Relaxed structures from a DFT study of Ru(tmm) adsorbed on Ru(0001)

They can include metastable forms and reference structures, such as a clean host or a free molecule. Learned potentials proposed many of the starting structures, and made any amorphous part.

A slab (C4H6Ru65), relaxed in rev-vdW-DF2 with the first 32 atoms held:
75
Lattice="10.8425 0 0 -5.4212 9.3898 0 0 0 25" pbc="T T F"
Ru 0 1.565 6
Ru 2.711 1.565 6
Ru 5.421 1.565 6
Ru 8.132 1.565 6
Ru -1.355 3.912 6
Ru 1.355 3.912 6
Ru 4.066 3.912 6
Ru 6.777 3.912 6
Ru -2.711 6.26 6
Ru 0 6.26 6
Ru 2.711 6.26 6
Ru 5.421 6.26 6
Ru -4.066 8.607 6
Ru -1.355 8.607 6
Ru 1.355 8.607 6
Ru 4.066 8.607 6
Ru 1.355 0.783 8.138
Ru 4.066 0.783 8.138
Ru 6.777 0.783 8.138
Ru 9.487 0.783 8.138
Ru 0 3.13 8.138
Ru 2.711 3.13 8.138
Ru 5.421 3.13 8.138
Ru 8.132 3.13 8.138
Ru -1.355 5.477 8.138
Ru 1.355 5.477 8.138
Ru 4.066 5.477 8.138
Ru 6.777 5.477 8.138
Ru -2.711 7.825 8.138
Ru 0 7.825 8.138
Ru 2.711 7.825 8.138
Ru 5.421 7.825 8.138
Ru 1.356 3.889 10.242
Ru -1.368 8.611 10.243
Ru 0.009 1.554 10.274
Ru 2.719 1.562 10.264
Ru 5.431 1.566 10.278
Ru 8.144 1.565 10.271
Ru -1.343 3.916 10.269
Ru 4.076 3.912 10.278
Ru 6.785 3.913 10.271
Ru 2.712 6.245 10.273
Ru -2.695 6.26 10.272
Ru 0.018 6.262 10.276
Ru 5.435 6.262 10.272
Ru -4.064 8.611 10.274
Ru 1.348 8.614 10.269
Ru 4.069 8.602 10.277
Ru 1.39 0.803 12.328
Ru 4.063 0.775 12.332
Ru 0.003 3.116 12.329
Ru 2.704 3.127 12.331
Ru 5.432 3.132 12.328
Ru 8.148 3.179 12.328
Ru 6.834 5.465 12.327
Ru -2.716 7.827 12.329
Ru 6.79 0.836 12.36
Ru 9.476 0.811 12.359
Ru 1.475 5.336 12.362
Ru -1.417 5.437 12.385
Ru 4.113 5.464 12.361
Ru 2.709 7.83 12.442
Ru 5.441 7.788 12.357
Ru -0.057 7.999 12.36
Ru 0.473 6.531 14.06
C 4.13 7.191 14.201
C 2.884 9.344 14.208
H 9.286 0.506 14.381
H 5.098 7.763 14.378
C 2.941 7.939 14.62
H 7.48 0.534 14.663
H 4.222 6.184 14.653
C 1.882 7.323 15.425
H 2.225 6.463 16.022
H 1.313 8.045 16.032

A slab (C4H6Ru65), relaxed in rev-vdW-DF2 with the first 32 atoms held:
75
Lattice="10.8425 0 0 -5.4212 9.3898 0 0 0 25" pbc="T T F"
Ru 0 1.565 6
Ru 2.711 1.565 6
Ru 5.421 1.565 6
Ru 8.132 1.565 6
Ru -1.355 3.912 6
Ru 1.355 3.912 6
Ru 4.066 3.912 6
Ru 6.777 3.912 6
Ru -2.711 6.26 6
Ru 0 6.26 6
Ru 2.711 6.26 6
Ru 5.421 6.26 6
Ru -4.066 8.607 6
Ru -1.355 8.607 6
Ru 1.355 8.607 6
Ru 4.066 8.607 6
Ru 1.355 0.783 8.138
Ru 4.066 0.783 8.138
Ru 6.777 0.783 8.138
Ru 9.487 0.783 8.138
Ru 0 3.13 8.138
Ru 2.711 3.13 8.138
Ru 5.421 3.13 8.138
Ru 8.132 3.13 8.138
Ru -1.355 5.477 8.138
Ru 1.355 5.477 8.138
Ru 4.066 5.477 8.138
Ru 6.777 5.477 8.138
Ru -2.711 7.825 8.138
Ru 0 7.825 8.138
Ru 2.711 7.825 8.138
Ru 5.421 7.825 8.138
Ru 5.408 1.572 10.233
Ru 8.133 1.559 10.249
Ru -0.007 1.555 10.276
Ru 2.705 1.565 10.278
Ru -1.348 3.912 10.269
Ru 1.366 3.907 10.282
Ru 4.073 3.904 10.268
Ru 6.783 3.915 10.259
Ru 2.71 6.244 10.255
Ru -2.7 6.257 10.266
Ru 0.008 6.261 10.28
Ru 5.429 6.261 10.272
Ru -4.053 8.608 10.265
Ru -1.339 8.603 10.272
Ru 1.368 8.605 10.275
Ru 4.067 8.606 10.279
Ru 1.388 0.749 12.319
Ru 4.058 0.785 12.329
Ru 6.737 0.93 12.339
Ru 2.741 3.138 12.332
Ru 5.412 3.116 12.321
Ru -1.332 5.521 12.325
Ru 1.364 5.475 12.335
Ru 4.067 5.484 12.332
Ru 6.772 5.498 12.318
Ru -2.68 7.819 12.335
Ru 5.46 7.811 12.336
Ru 0.025 3.11 12.363
Ru 8.105 3.156 12.374
Ru 2.855 7.71 12.368
Ru -0.069 7.774 12.397
Ru 9.517 0.819 12.469
Ru 1.768 8.895 14.065
C -0.574 1.782 14.315
H -0.069 2.808 14.344
C 8.191 3.133 14.549
C 8.884 1.868 14.746
H 0.076 1.072 14.841
H -2.042 4.012 14.805
H 7.194 3.184 15
C 8.242 0.751 15.428
H 8.952 0.042 15.885
H 7.447 1.065 16.126

A slab (C4H6Ru65), relaxed in rev-vdW-DF2 with the first 32 atoms held:
75
Lattice="10.8425 0 0 -5.4212 9.3898 0 0 0 25" pbc="T T F"
Ru 0 1.565 6
Ru 2.711 1.565 6
Ru 5.421 1.565 6
Ru 8.132 1.565 6
Ru -1.355 3.912 6
Ru 1.355 3.912 6
Ru 4.066 3.912 6
Ru 6.777 3.912 6
Ru -2.711 6.26 6
Ru 0 6.26 6
Ru 2.711 6.26 6
Ru 5.421 6.26 6
Ru -4.066 8.607 6
Ru -1.355 8.607 6
Ru 1.355 8.607 6
Ru 4.066 8.607 6
Ru 1.355 0.783 8.138
Ru 4.066 0.783 8.138
Ru 6.777 0.783 8.138
Ru 9.487 0.783 8.138
Ru 0 3.13 8.138
Ru 2.711 3.13 8.138
Ru 5.421 3.13 8.138
Ru 8.132 3.13 8.138
Ru -1.355 5.477 8.138
Ru 1.355 5.477 8.138
Ru 4.066 5.477 8.138
Ru 6.777 5.477 8.138
Ru -2.711 7.825 8.138
Ru 0 7.825 8.138
Ru 2.711 7.825 8.138
Ru 5.421 7.825 8.138
Ru -2.707 6.258 10.249
Ru 0.016 1.564 10.259
Ru 2.723 1.563 10.269
Ru 5.425 1.563 10.285
Ru 8.138 1.562 10.266
Ru -1.348 3.907 10.261
Ru 1.362 3.909 10.263
Ru 4.074 3.903 10.269
Ru 6.78 3.914 10.269
Ru 2.719 6.246 10.259
Ru 0.008 6.257 10.261
Ru 5.426 6.265 10.265
Ru -4.069 8.601 10.265
Ru -1.355 8.603 10.269
Ru 1.361 8.604 10.266
Ru 4.076 8.602 10.301
Ru 1.38 0.825 12.324
Ru 4.082 0.793 12.325
Ru -0.001 3.124 12.334
Ru 2.706 3.133 12.333
Ru 5.42 3.111 12.325
Ru 8.146 3.114 12.321
Ru 4.042 5.435 12.324
Ru -1.32 5.457 12.308
Ru 1.361 5.482 12.334
Ru 0.021 7.821 12.321
Ru 6.785 0.778 12.353
Ru 9.485 0.941 12.387
Ru 6.779 5.467 12.366
Ru 2.573 7.748 12.387
Ru -2.701 7.829 12.366
Ru 5.496 7.782 12.415
Ru 3.878 8.716 14.086
C 6.863 5.543 14.53
C -2.725 7.723 14.53
C -3.975 6.991 14.561
H 5.974 5.057 14.948
H 7.797 5.069 14.857
H -1.846 7.155 14.859
C 5.614 7.712 14.875
H -2.754 8.737 14.946
H 4.932 7.043 15.441
H 5.848 8.635 15.445

A slab (C4H6Ru65), relaxed in rev-vdW-DF2 with the first 32 atoms held:
75
Lattice="10.8425 0 0 -5.4212 9.3898 0 0 0 25" pbc="T T F"
Ru 0 1.565 6
Ru 2.711 1.565 6
Ru 5.421 1.565 6
Ru 8.132 1.565 6
Ru -1.355 3.912 6
Ru 1.355 3.912 6
Ru 4.066 3.912 6
Ru 6.777 3.912 6
Ru -2.711 6.26 6
Ru 0 6.26 6
Ru 2.711 6.26 6
Ru 5.421 6.26 6
Ru -4.066 8.607 6
Ru -1.355 8.607 6
Ru 1.355 8.607 6
Ru 4.066 8.607 6
Ru 1.355 0.783 8.138
Ru 4.066 0.783 8.138
Ru 6.777 0.783 8.138
Ru 9.487 0.783 8.138
Ru 0 3.13 8.138
Ru 2.711 3.13 8.138
Ru 5.421 3.13 8.138
Ru 8.132 3.13 8.138
Ru -1.355 5.477 8.138
Ru 1.355 5.477 8.138
Ru 4.066 5.477 8.138
Ru 6.777 5.477 8.138
Ru -2.711 7.825 8.138
Ru 0 7.825 8.138
Ru 2.711 7.825 8.138
Ru 5.421 7.825 8.138
Ru 0.008 1.564 10.259
Ru 2.713 1.566 10.266
Ru 5.43 1.559 10.282
Ru 8.13 1.571 10.269
Ru -1.351 3.908 10.282
Ru 1.359 3.907 10.273
Ru 4.055 3.913 10.255
Ru 6.786 3.907 10.263
Ru -2.708 6.259 10.26
Ru 0.004 6.253 10.284
Ru 2.717 6.258 10.26
Ru 5.42 6.256 10.269
Ru -4.063 8.608 10.268
Ru -1.35 8.601 10.268
Ru 1.35 8.598 10.261
Ru 4.068 8.604 10.265
Ru 1.351 0.761 12.328
Ru 9.491 0.786 12.335
Ru -0.029 3.121 12.328
Ru -1.363 5.477 12.331
Ru 1.343 5.498 12.326
Ru 4.095 5.49 12.329
Ru 6.769 5.473 12.327
Ru -2.704 7.841 12.326
Ru 0.01 7.811 12.34
Ru 2.702 7.832 12.334
Ru 5.429 7.826 12.328
Ru 3.965 0.709 12.364
Ru 6.908 0.695 12.39
Ru 2.702 3.145 12.407
Ru 8.139 3.12 12.356
Ru 5.421 3.275 12.363
Ru 5.468 1.708 14.129
C 2.686 3.315 14.621
H 1.699 2.909 14.889
H 2.715 4.388 14.861
H 2.903 0.588 15.038
C 3.76 2.58 15.328
C 3.766 1.153 15.395
H 5.17 4.237 15.55
C 4.997 3.173 15.715
H 4.342 0.661 16.191
H 5.555 2.728 16.548
